Relaxed structures: P63/mmc Nd(0001) on Fm-3m LaSe(100)

5 cells of Nd(0001) on 3 of LaSe(100), with [1-100] along [001]; the film is strained by −1.1% and −4.8% in the plane and +4.4% along its normal. The learned potential PET-MAD placed the film on the substrate, for up to three pairs of terminations. DFT then relaxed up to 6 Å on each side of the interface, with the rest of the substrate held and the rest of the film rigid, and the same atoms of each slab alone.

The interface (La12Nd20Se12), relaxed in r2SCAN+rVV10:
44
Lattice="4.3016 4.3016 0 -8.6033 4.3016 0 0 0 35.84" pbc="T T F"
Se -0.001 0.008 7.035
Se -4.303 4.31 7.035
Se -0.001 4.31 7.035
La -2.153 2.159 7.329
La 2.149 2.159 7.329
La -2.153 6.461 7.329
La -0.001 0.003 10.185
Se -2.152 2.154 10.23
Se 2.15 2.154 10.23
La -4.303 4.304 10.185
La -0.001 4.304 10.185
Se -2.152 6.455 10.23
La -2.147 2.151 13.244
La -6.448 6.454 13.22
La -2.147 6.455 13.218
Se -8.599 4.303 13.337
Se -4.298 4.305 13.338
Se 0.003 4.302 13.268
Se -2.136 2.156 16.219
Se 2.15 2.155 16.205
Se -2.131 6.45 16.197
La 0.015 4.308 16.342
La -8.592 4.298 16.503
La -4.291 4.309 16.508
Nd 1.66 2.612 19.113
Nd -1.658 5.97 19.099
Nd -2.11 2.171 19.232
Nd -4.54 4.537 20.17
Nd -4.076 8.301 20.16
Nd 0.033 4.362 22.121
Nd -6.026 6.086 22.659
Nd -2.513 6.889 22.677
Nd -0.899 1.031 22.881
Nd -3.267 3.397 22.901
Nd 0.632 2.257 25.702
Nd -5.39 3.978 25.702
Nd -1.949 4.838 25.702
Nd 1.493 5.698 25.702
Nd -4.53 7.419 25.702
Nd -1.397 2.831 28.616
Nd 2.044 3.691 28.616
Nd -7.419 4.551 28.616
Nd -3.978 5.412 28.616
Nd -0.537 6.272 28.616

The strained slab of P63/mmc Nd(0001) alone (Nd20), relaxed in r2SCAN+rVV10:
20
Lattice="4.3016 4.3016 0 -8.6033 4.3016 0 0 0 23.04" pbc="T T F"
Nd -1.827 5.009 7.319
Nd 0.745 2.428 7.399
Nd -4.422 7.558 7.427
Nd -2.692 1.549 7.496
Nd -5.297 4.152 7.474
Nd -0.67 0.979 10.276
Nd -3.263 3.603 10.264
Nd 0.138 4.43 10.273
Nd -5.874 6.183 10.287
Nd -2.4 6.993 10.268
Nd -2.719 1.628 13.352
Nd 0.723 2.488 13.352
Nd -5.299 4.209 13.352
Nd -1.858 5.069 13.352
Nd -4.439 7.65 13.352
Nd -1.306 3.062 16.266
Nd 2.135 3.923 16.266
Nd -7.329 4.783 16.266
Nd -3.887 5.643 16.266
Nd -0.446 6.503 16.266
